Relaxed structures from a DFT study of Cd on B's site at the coherent twin boundary on (111) in BN (F-43m)

They can include metastable forms and reference structures, such as a clean host or a free molecule. Learned potentials proposed many of the starting structures, and made any amorphous part.

A guest at one site (B191CdN192, charge -1), relaxed in r2SCAN:
384
Lattice="7.6573 -4.4209 0 0 8.8419 0 0 0 33.382" pbc="T T T"
N 3.817 -2.203 1.5
N 6.379 -2.211 1.509
N 0 0 1.519
N 2.553 0.003 1.509
N 5.105 0 1.514
N 1.279 2.21 1.509
N 3.841 2.217 1.5
N 6.383 2.208 1.509
N 0 4.407 1.5
N 2.553 4.421 1.514
N 5.104 4.424 1.509
N 1.274 6.629 1.509
B 5.086 -2.936 2.022
B 1.276 -0.737 2.049
B 3.823 -0.732 2.04
B 6.38 -0.744 2.04
B 0 1.473 2.049
B 2.572 1.485 2.022
B 5.113 1.476 2.04
B 1.278 3.676 2.04
B 3.835 3.689 2.04
B 6.382 3.684 2.049
B 0 5.872 2.022
B 2.545 5.897 2.04
N 5.063 -2.923 3.545
N 2.595 1.498 3.545
N 0 5.846 3.545
N 1.281 -0.739 3.601
N 3.822 -0.726 3.595
N 6.375 -0.749 3.595
N 0 1.478 3.601
N 5.118 1.474 3.595
N 1.283 3.672 3.595
N 3.836 3.695 3.595
N 6.377 3.682 3.601
N 2.54 5.895 3.595
B 6.319 -3.648 4.104
B 2.544 -1.468 4.13
B 5.084 -1.463 4.119
B 6.383 0.713 4.119
B 1.339 0.773 4.104
B 3.849 0.75 4.119
B 0 2.937 4.13
B 2.574 2.958 4.119
B 5.114 2.953 4.13
B 1.275 5.134 4.119
B 3.809 5.171 4.119
B 0 7.296 4.104
N 6.084 -3.513 5.567
N 1.574 0.908 5.567
N 0 7.025 5.567
N 2.538 -1.465 5.689
N 5.058 -1.428 5.695
N 6.366 0.673 5.695
N 3.892 0.755 5.695
N 0 2.93 5.689
N 2.6 2.993 5.695
N 5.12 2.956 5.689
N 1.292 5.094 5.695
N 3.766 5.176 5.695
B 3.801 -2.195 6.216
B 6.315 -2.182 6.193
Cd 0 0 6.243
B 2.61 0.043 6.193
B 5.105 0 6.215
B 6.39 2.139 6.193
B 1.342 2.239 6.193
B 3.857 2.226 6.216
B 0 4.389 6.216
B 2.553 4.421 6.215
B 5.047 4.464 6.193
B 1.268 6.56 6.193
N 3.819 -2.205 7.797
N 6.373 -2.216 7.802
N 2.553 0.01 7.802
N 5.105 0 7.8
N 1.285 2.205 7.802
N 3.839 2.216 7.797
N 6.39 2.205 7.802
N 0 4.41 7.797
N 2.553 4.421 7.8
N 5.105 4.431 7.802
N 1.268 6.626 7.802
N 0 0 8.178
B 5.102 -2.945 8.322
B 3.825 -0.731 8.319
B 6.378 -0.743 8.319
B 2.556 1.476 8.322
B 5.112 1.474 8.319
B 1.28 3.678 8.319
B 3.833 3.69 8.319
B 0 5.89 8.322
B 2.546 5.895 8.319
B 1.278 -0.738 8.404
B 0 1.476 8.404
B 6.38 3.683 8.404
N 5.107 -2.948 9.92
N 3.833 -0.738 9.915
N 6.38 -0.733 9.915
N 2.551 1.472 9.92
N 5.102 1.47 9.915
N 1.278 3.688 9.915
N 3.824 3.683 9.915
N 0 5.896 9.92
N 2.556 5.891 9.915
N 1.31 -0.756 9.982
N 0 1.512 9.982
N 6.348 3.665 9.982
B 3.832 -2.212 10.43
B 5.105 0 10.429
B 3.826 2.209 10.43
B 0 4.424 10.43
B 2.553 4.421 10.429
B 6.379 -2.199 10.453
B 0 0 10.464
B 2.564 -0.004 10.453
B 1.279 2.222 10.453
B 6.373 2.203 10.453
B 5.094 4.417 10.453
B 1.285 6.624 10.453
N 3.827 -2.21 12.008
N 6.375 -2.206 12.021
N 0 0 12.026
N 2.56 0.003 12.021
N 5.105 0 12.008
N 1.283 2.215 12.021
N 3.83 2.211 12.008
N 6.38 2.202 12.021
N 0 4.419 12.008
N 2.553 4.421 12.008
N 5.098 4.424 12.021
N 1.277 6.623 12.021
B 6.378 -3.682 12.53
B 2.554 -1.475 12.526
B 5.102 -1.472 12.525
B 1.28 0.739 12.53
B 3.832 0.738 12.525
B 6.381 0.733 12.525
B 0 2.949 12.526
B 2.556 2.949 12.525
B 5.104 2.946 12.526
B 1.277 5.154 12.525
B 3.826 5.159 12.525
B 0 7.364 12.53
N 6.38 -3.684 14.098
N 2.553 -1.474 14.096
N 5.103 -1.473 14.096
N 1.278 0.737 14.098
N 3.831 0.738 14.096
N 6.382 0.734 14.096
N 0 2.947 14.096
N 2.555 2.948 14.096
N 5.105 2.947 14.096
N 1.276 5.155 14.096
N 3.827 5.159 14.096
N 0 7.366 14.098
B 5.103 -2.946 14.608
B 1.277 -0.737 14.609
B 3.829 -0.736 14.609
B 6.381 -0.738 14.609
B 0 1.474 14.609
B 2.555 1.474 14.608
B 5.106 1.473 14.609
B 1.277 3.683 14.609
B 3.829 3.685 14.609
B 6.381 3.684 14.609
B 0 5.892 14.608
B 2.552 5.894 14.609
N 5.105 -2.947 16.176
N 1.277 -0.737 16.176
N 3.829 -0.737 16.177
N 6.381 -0.737 16.177
N 0 1.474 16.176
N 2.553 1.474 16.176
N 5.106 1.473 16.177
N 1.277 3.683 16.177
N 3.829 3.684 16.177
N 6.381 3.684 16.176
N 0 5.894 16.176
N 2.552 5.894 16.177
B 3.829 -2.21 16.69
B 6.381 -2.211 16.69
B 0 0 16.69
B 2.553 0 16.69
B 5.105 0 16.69
B 1.277 2.21 16.69
B 3.829 2.211 16.69
B 6.382 2.21 16.69
B 0 4.42 16.69
B 2.553 4.421 16.69
B 5.105 4.421 16.69
B 1.276 6.631 16.69
N 3.829 -2.211 18.256
N 6.381 -2.211 18.256
N 0 0 18.256
N 2.553 0 18.256
N 5.105 0 18.256
N 1.277 2.21 18.256
N 3.829 2.21 18.256
N 6.382 2.21 18.256
N 0 4.421 18.256
N 2.553 4.421 18.256
N 5.105 4.421 18.256
N 1.276 6.631 18.256
B 6.381 -3.684 18.771
B 2.553 -1.474 18.771
B 5.105 -1.474 18.771
B 1.277 0.737 18.771
B 3.829 0.737 18.771
B 6.381 0.737 18.771
B 0 2.947 18.771
B 2.553 2.947 18.771
B 5.105 2.947 18.771
B 1.276 5.158 18.771
B 3.829 5.158 18.771
B 0 7.368 18.771
N 6.381 -3.684 20.334
N 2.553 -1.474 20.334
N 5.105 -1.474 20.334
N 1.277 0.737 20.334
N 3.829 0.737 20.334
N 6.381 0.737 20.334
N 0 2.947 20.334
N 2.553 2.947 20.334
N 5.105 2.947 20.334
N 1.277 5.158 20.334
N 3.829 5.158 20.334
N 0 7.368 20.334
B 5.105 -2.947 20.852
B 1.277 -0.737 20.852
B 3.829 -0.737 20.852
B 6.381 -0.737 20.852
B 0 1.474 20.852
B 2.553 1.474 20.852
B 5.105 1.474 20.852
B 1.277 3.684 20.852
B 3.829 3.684 20.852
B 6.381 3.684 20.852
B 0 5.894 20.852
B 2.553 5.894 20.852
N 5.105 -2.947 22.412
N 1.277 -0.737 22.412
N 3.829 -0.737 22.412
N 6.381 -0.737 22.412
N 0 1.474 22.412
N 2.553 1.474 22.412
N 5.105 1.474 22.412
N 1.277 3.684 22.412
N 3.829 3.684 22.412
N 6.381 3.684 22.412
N 0 5.894 22.412
N 2.553 5.894 22.412
B 3.829 -2.211 22.931
B 6.381 -2.211 22.931
B 0 0 22.931
B 2.553 0 22.931
B 5.105 0 22.931
B 1.277 2.21 22.931
B 3.829 2.21 22.931
B 6.381 2.21 22.931
B 0 4.421 22.931
B 2.553 4.421 22.931
B 5.105 4.421 22.931
B 1.277 6.631 22.931
N 3.829 -2.211 24.489
N 6.381 -2.211 24.489
N 0 0 24.489
N 2.553 0 24.489
N 5.105 0 24.489
N 1.277 2.21 24.489
N 3.829 2.21 24.489
N 6.381 2.21 24.489
N 0 4.421 24.489
N 2.553 4.421 24.489
N 5.105 4.421 24.489
N 1.277 6.631 24.489
B 6.381 -3.684 25.015
B 2.553 -1.474 25.015
B 5.105 -1.474 25.015
B 1.277 0.737 25.015
B 3.829 0.737 25.015
B 6.381 0.737 25.015
B 0 2.947 25.015
B 2.553 2.947 25.015
B 5.105 2.947 25.015
B 1.277 5.158 25.015
B 3.829 5.158 25.015
B 0 7.368 25.015
N 6.381 -3.684 26.584
N 2.553 -1.474 26.584
N 5.105 -1.474 26.584
N 1.277 0.737 26.584
N 3.829 0.737 26.584
N 6.381 0.737 26.584
N 0 2.947 26.584
N 2.553 2.947 26.584
N 5.105 2.947 26.584
N 1.277 5.158 26.584
N 3.829 5.158 26.584
N 0 7.368 26.584
B 3.829 -2.211 27.109
B 6.381 -2.211 27.109
B 0 0 27.109
B 2.553 0 27.109
B 5.105 0 27.109
B 1.277 2.21 27.109
B 3.829 2.21 27.109
B 6.381 2.21 27.109
B 0 4.421 27.109
B 2.553 4.421 27.109
B 5.105 4.421 27.109
B 1.276 6.631 27.109
N 3.829 -2.211 28.662
N 6.381 -2.211 28.662
N 0 0 28.662
N 2.553 0 28.662
N 5.105 0 28.662
N 1.277 2.21 28.662
N 3.829 2.21 28.662
N 6.381 2.21 28.662
N 0 4.421 28.662
N 2.553 4.421 28.662
N 5.105 4.421 28.662
N 1.276 6.631 28.662
B 5.105 -2.947 29.187
B 1.276 -0.737 29.186
B 3.829 -0.737 29.187
B 6.381 -0.737 29.187
B 0 1.473 29.186
B 2.553 1.474 29.187
B 5.105 1.473 29.187
B 1.277 3.684 29.187
B 3.829 3.684 29.187
B 6.382 3.684 29.186
B 0 5.895 29.187
B 2.553 5.894 29.187
N 5.105 -2.947 30.74
N 1.276 -0.737 30.738
N 3.829 -0.737 30.739
N 6.381 -0.737 30.739
N 0 1.473 30.738
N 2.553 1.474 30.74
N 5.105 1.474 30.739
N 1.277 3.684 30.739
N 3.829 3.684 30.739
N 6.382 3.684 30.738
N 0 5.895 30.74
N 2.553 5.895 30.739
B 6.382 -3.684 31.265
B 2.552 -1.473 31.263
B 5.105 -1.473 31.265
B 1.276 0.736 31.265
B 3.829 0.737 31.265
B 6.381 0.736 31.265
B 0 2.946 31.263
B 2.553 2.947 31.265
B 5.106 2.948 31.263
B 1.277 5.157 31.265
B 3.829 5.158 31.265
B 0 7.369 31.265
N 6.382 -3.685 32.817
N 2.55 -1.472 32.811
N 5.104 -1.473 32.815
N 1.276 0.736 32.817
N 3.83 0.737 32.815
N 6.381 0.736 32.815
N 0 2.944 32.811
N 2.554 2.948 32.815
N 5.108 2.949 32.811
N 1.276 5.157 32.815
N 3.828 5.158 32.815
N 0 7.369 32.817
B 3.823 -2.207 33.339
B 6.382 -2.211 33.343
B 0 0 33.348
B 2.552 0 33.343
B 5.105 0 33.344
B 1.276 2.21 33.343
B 3.835 2.214 33.339
B 6.382 2.211 33.343
B 0 4.414 33.339
B 2.553 4.421 33.344
B 5.106 4.421 33.343
B 1.276 6.632 33.343

A guest at one site (B191CdN192, charge -1), relaxed in r2SCAN:
384
Lattice="7.6573 -4.4209 0 0 8.8419 0 0 0 33.382" pbc="T T T"
N 3.828 -2.21 1.533
N 6.381 -2.211 1.532
N -0.001 0 1.533
N 2.552 0 1.533
N 5.104 0 1.533
N 1.276 2.21 1.533
N 3.828 2.21 1.532
N 6.38 2.21 1.533
N 0 4.421 1.533
N 2.552 4.421 1.533
N 5.104 4.421 1.533
N 1.276 6.632 1.532
B 5.105 -2.948 2.056
B 1.276 -0.737 2.058
B 3.828 -0.737 2.057
B 6.381 -0.737 2.056
B 0 1.473 2.058
B 2.552 1.473 2.058
B 5.104 1.473 2.056
B 1.276 3.684 2.057
B 3.828 3.684 2.056
B 6.38 3.684 2.057
B 0 5.895 2.056
B 2.552 5.895 2.056
N 5.105 -2.948 3.608
N 1.276 -0.737 3.61
N 3.828 -0.737 3.61
N 6.381 -0.737 3.608
N 0 1.473 3.61
N 2.552 1.473 3.61
N 5.104 1.473 3.608
N 1.276 3.684 3.61
N 3.828 3.684 3.608
N 6.38 3.684 3.61
N 0 5.895 3.608
N 2.552 5.895 3.608
B 6.381 -3.684 4.136
B 2.552 -1.473 4.136
B 5.105 -1.474 4.134
B 1.276 0.737 4.138
B 3.828 0.737 4.136
B 6.381 0.737 4.132
B 0 2.947 4.136
B 2.552 2.947 4.136
B 5.103 2.947 4.134
B 1.276 5.159 4.134
B 3.828 5.158 4.132
B 0 7.369 4.136
N 6.38 -3.684 5.687
N 2.552 -1.474 5.687
N 5.106 -1.475 5.684
N 1.276 0.737 5.689
N 3.828 0.737 5.687
N 6.381 0.737 5.678
N 0 2.947 5.687
N 2.552 2.947 5.687
N 5.103 2.946 5.684
N 7.657 2.947 5.687
N 1.276 5.159 5.684
N 3.828 5.158 5.678
B 6.382 -2.211 6.214
B 0 0 6.218
B 2.552 0 6.218
B 5.108 0 6.208
B 7.655 0.003 6.208
B 1.276 2.21 6.218
B 3.827 2.21 6.214
B 6.379 2.207 6.208
B 2.554 4.424 6.208
B 5.101 4.421 6.208
B 1.276 6.633 6.214
B 3.83 6.628 6.208
N 6.382 -2.211 7.765
N 2.555 -0.002 7.767
N 5.112 -0.001 7.753
N 7.654 0.007 7.753
N 1.276 2.214 7.767
N 3.827 2.21 7.765
N 6.376 2.205 7.753
N 2.555 4.428 7.753
N 5.097 4.42 7.753
N 7.654 4.419 7.767
N 1.276 6.633 7.765
N 3.833 6.625 7.753
B 1.276 -0.737 8.305
B 3.848 -0.748 8.28
B 6.387 -0.737 8.294
B -0.001 1.474 8.305
B 2.552 1.474 8.305
B 5.101 1.468 8.294
B 7.654 1.479 8.294
B 1.276 3.707 8.28
B 3.822 3.684 8.294
B 6.361 3.673 8.28
B 2.555 5.9 8.294
B 5.107 5.889 8.294
N 3.872 -0.762 9.813
N 1.276 3.735 9.813
N 6.337 3.659 9.813
N 7.653 -2.945 9.87
N 6.395 -0.736 9.862
N 2.556 1.476 9.87
N 5.098 1.461 9.862
N 7.649 1.486 9.862
N 3.814 3.685 9.862
N 2.56 5.907 9.862
N 5.111 5.882 9.862
N 1.276 8.101 9.87
B 3.85 -2.221 10.39
B 6.39 -2.216 10.399
B 2.614 -0.036 10.375
B 5.125 -0.013 10.39
B 3.819 2.205 10.399
B 6.359 2.199 10.39
B 1.276 2.282 10.375
B 0.001 4.446 10.39
B 2.551 4.446 10.39
B 5.084 4.407 10.39
B 7.595 4.385 10.375
B 1.276 6.642 10.399
N 2.847 -0.17 11.838
N 1.276 2.552 11.838
N 7.361 4.25 11.838
N 6.395 -2.219 11.957
N 5.167 -0.018 11.964
N 7.641 0.064 11.964
N 3.814 2.202 11.957
N 6.333 2.165 11.964
N 5.041 4.403 11.964
N 2.568 4.485 11.964
N 1.276 6.648 11.957
N 3.875 6.586 11.964
B 2.617 -1.502 12.462
B 5.132 -1.49 12.486
Cd 1.276 0.737 12.523
B 3.885 0.695 12.462
B 6.381 0.737 12.486
B 5.077 2.931 12.486
B 7.592 2.919 12.462
B 0.008 3.018 12.462
B 2.544 3.018 12.462
B 6.324 5.116 12.462
B 1.276 5.19 12.486
B 3.828 5.158 12.486
N 2.56 -1.469 14.072
N 5.114 -1.479 14.066
N 3.828 0.728 14.072
N 6.381 0.737 14.072
N 5.095 2.942 14.066
N 0.008 2.952 14.072
N 2.544 2.952 14.072
N 7.649 2.952 14.072
N 6.381 5.148 14.072
N 1.276 5.169 14.066
N 3.828 5.158 14.072
N 1.276 0.737 14.459
B 3.831 -0.739 14.586
B 6.387 -0.738 14.586
B 5.1 1.469 14.586
B 7.655 1.479 14.586
B 1.276 3.688 14.586
B 3.822 3.682 14.586
B 6.378 3.682 14.586
B 2.554 5.9 14.586
B 5.109 5.89 14.586
B 7.655 -2.946 14.672
B 2.553 1.474 14.672
B 1.276 8.103 14.672
N 5.101 -2.945 16.171
N 7.623 -2.928 16.235
N 3.829 -0.738 16.171
N 6.377 -0.735 16.171
N 2.586 1.493 16.235
N 5.107 1.475 16.171
N 1.276 3.685 16.171
N 3.831 3.686 16.171
N 6.379 3.683 16.171
N 0 5.891 16.171
N 2.552 5.891 16.171
N 1.276 8.066 16.235
B 6.367 -2.203 16.71
B 2.558 -0.004 16.71
B 5.104 0.002 16.681
B 7.655 -0.001 16.681
B 1.276 2.218 16.71
B 3.842 2.218 16.71
B 6.382 2.209 16.681
B 2.554 4.42 16.681
B 5.104 4.423 16.681
B 7.651 4.417 16.71
B 1.276 6.615 16.71
B 3.826 6.63 16.681
N 6.369 -2.204 18.277
N 2.556 -0.002 18.276
N 5.103 0.002 18.261
N 7.656 -0.002 18.261
N 1.276 2.215 18.276
N 3.839 2.217 18.277
N 6.383 2.21 18.261
N 2.553 4.419 18.261
N 5.105 4.423 18.261
N 7.653 4.419 18.276
N 1.276 6.618 18.277
N 3.826 6.631 18.261
B 6.377 -3.682 18.781
B 5.099 -1.471 18.78
B 7.653 -1.472 18.781
B 1.276 0.737 18.781
B 3.832 0.739 18.781
B 6.381 0.737 18.772
B 2.556 2.949 18.781
B 5.109 2.95 18.78
B 1.276 5.152 18.78
B 3.828 5.158 18.772
B -0.001 7.364 18.781
B 2.552 7.364 18.781
N 5.101 -1.472 20.35
N 6.381 0.737 20.346
N 5.108 2.949 20.35
N 1.276 5.153 20.35
N 3.828 5.157 20.346
N 6.379 -3.684 20.35
N 7.655 -1.473 20.35
N 1.276 0.737 20.35
N 3.83 0.737 20.35
N 2.553 2.948 20.35
N -0.001 7.366 20.35
N 2.552 7.366 20.35
B 5.103 -2.947 20.861
B 7.656 -2.947 20.861
B 3.827 -0.737 20.863
B 6.379 -0.736 20.861
B 2.553 1.474 20.861
B 5.106 1.474 20.861
B 1.276 3.683 20.863
B 3.83 3.685 20.861
B 6.381 3.684 20.863
B -0.001 5.893 20.861
B 2.552 5.893 20.861
B 1.276 8.104 20.861
N 5.104 -2.947 22.429
N 1.276 -0.737 22.429
N 3.828 -0.737 22.43
N 6.38 -0.737 22.429
N -0.001 1.473 22.429
N 2.552 1.473 22.429
N 5.105 1.474 22.429
N 1.276 3.683 22.43
N 3.829 3.684 22.429
N 6.381 3.684 22.43
N -0.001 5.894 22.429
N 2.552 5.894 22.429
B 3.828 -2.211 22.943
B 6.38 -2.211 22.942
B 0 0 22.943
B 2.552 0 22.943
B 5.104 0 22.943
B 1.276 2.21 22.943
B 3.829 2.21 22.942
B 6.381 2.21 22.943
B -0.001 4.42 22.943
B 2.552 4.42 22.943
B 5.105 4.421 22.943
B 1.276 6.631 22.942
N 3.828 -2.211 24.508
N 6.38 -2.211 24.508
N 0 0 24.508
N 2.552 0 24.508
N 5.104 0 24.508
N 1.276 2.21 24.508
N 3.828 2.21 24.508
N 6.381 2.21 24.508
N -0.001 4.421 24.508
N 2.552 4.421 24.508
N 5.104 4.421 24.508
N 1.276 6.631 24.508
B 6.381 -3.684 25.028
B 2.552 -1.474 25.028
B 5.104 -1.474 25.028
B 1.276 0.737 25.028
B 3.828 0.737 25.028
B 6.381 0.737 25.028
B -0.001 2.947 25.028
B 2.552 2.947 25.028
B 5.104 2.947 25.028
B 1.276 5.157 25.028
B 3.828 5.157 25.028
B 0 7.368 25.028
N 6.381 -3.684 26.604
N 2.552 -1.474 26.604
N 5.104 -1.474 26.604
N 1.276 0.737 26.604
N 3.828 0.737 26.604
N 6.381 0.737 26.604
N -0.001 2.947 26.604
N 2.552 2.947 26.604
N 5.104 2.947 26.604
N 1.276 5.157 26.604
N 3.828 5.157 26.604
N 0 7.368 26.604
B 3.828 -2.211 27.124
B 6.381 -2.211 27.124
B -0.001 0 27.124
B 2.552 0 27.124
B 5.104 0 27.124
B 1.276 2.21 27.124
B 3.828 2.21 27.124
B 6.381 2.21 27.124
B -0.001 4.421 27.124
B 2.552 4.421 27.124
B 5.104 4.421 27.124
B 1.276 6.631 27.124
N 3.828 -2.211 28.683
N 6.381 -2.211 28.683
N -0.001 0 28.683
N 2.552 0 28.683
N 5.104 0 28.683
N 1.276 2.21 28.683
N 3.828 2.21 28.683
N 6.381 2.21 28.683
N -0.001 4.421 28.683
N 2.552 4.421 28.683
N 5.104 4.421 28.683
N 1.276 6.631 28.683
B 5.104 -2.948 29.203
B 1.276 -0.737 29.203
B 3.828 -0.737 29.203
B 6.381 -0.737 29.203
B -0.001 1.473 29.203
B 2.552 1.473 29.203
B 5.104 1.473 29.203
B 1.276 3.684 29.203
B 3.828 3.684 29.203
B 6.381 3.684 29.203
B -0.001 5.894 29.203
B 2.552 5.894 29.203
N 5.104 -2.948 30.761
N 1.276 -0.737 30.761
N 3.828 -0.737 30.761
N 6.381 -0.737 30.761
N -0.001 1.473 30.761
N 2.552 1.473 30.761
N 5.104 1.473 30.761
N 1.276 3.684 30.761
N 3.828 3.684 30.761
N 6.38 3.684 30.761
N -0.001 5.894 30.761
N 2.552 5.894 30.761
B 6.381 -3.684 31.282
B 2.552 -1.474 31.282
B 5.104 -1.474 31.282
B 1.276 0.737 31.282
B 3.828 0.737 31.282
B 6.381 0.737 31.282
B 0 2.947 31.282
B 2.552 2.947 31.282
B 5.104 2.947 31.282
B 1.276 5.158 31.282
B 3.828 5.158 31.282
B -0.001 7.368 31.282
N 6.381 -3.684 32.838
N 2.552 -1.474 32.838
N 5.104 -1.474 32.838
N 1.276 0.737 32.838
N 3.828 0.737 32.838
N 6.381 0.737 32.838
N 0 2.947 32.838
N 2.552 2.947 32.838
N 5.104 2.947 32.838
N 1.276 5.158 32.838
N 3.828 5.158 32.838
N -0.001 7.368 32.838
B 3.828 -2.211 33.361
B 6.381 -2.211 33.361
B -0.001 0 33.361
B 2.552 0 33.361
B 5.104 0 33.361
B 1.276 2.21 33.361
B 3.828 2.21 33.361
B 6.38 2.21 33.361
B 0 4.421 33.361
B 2.552 4.421 33.361
B 5.104 4.421 33.361
B 1.276 6.632 33.361
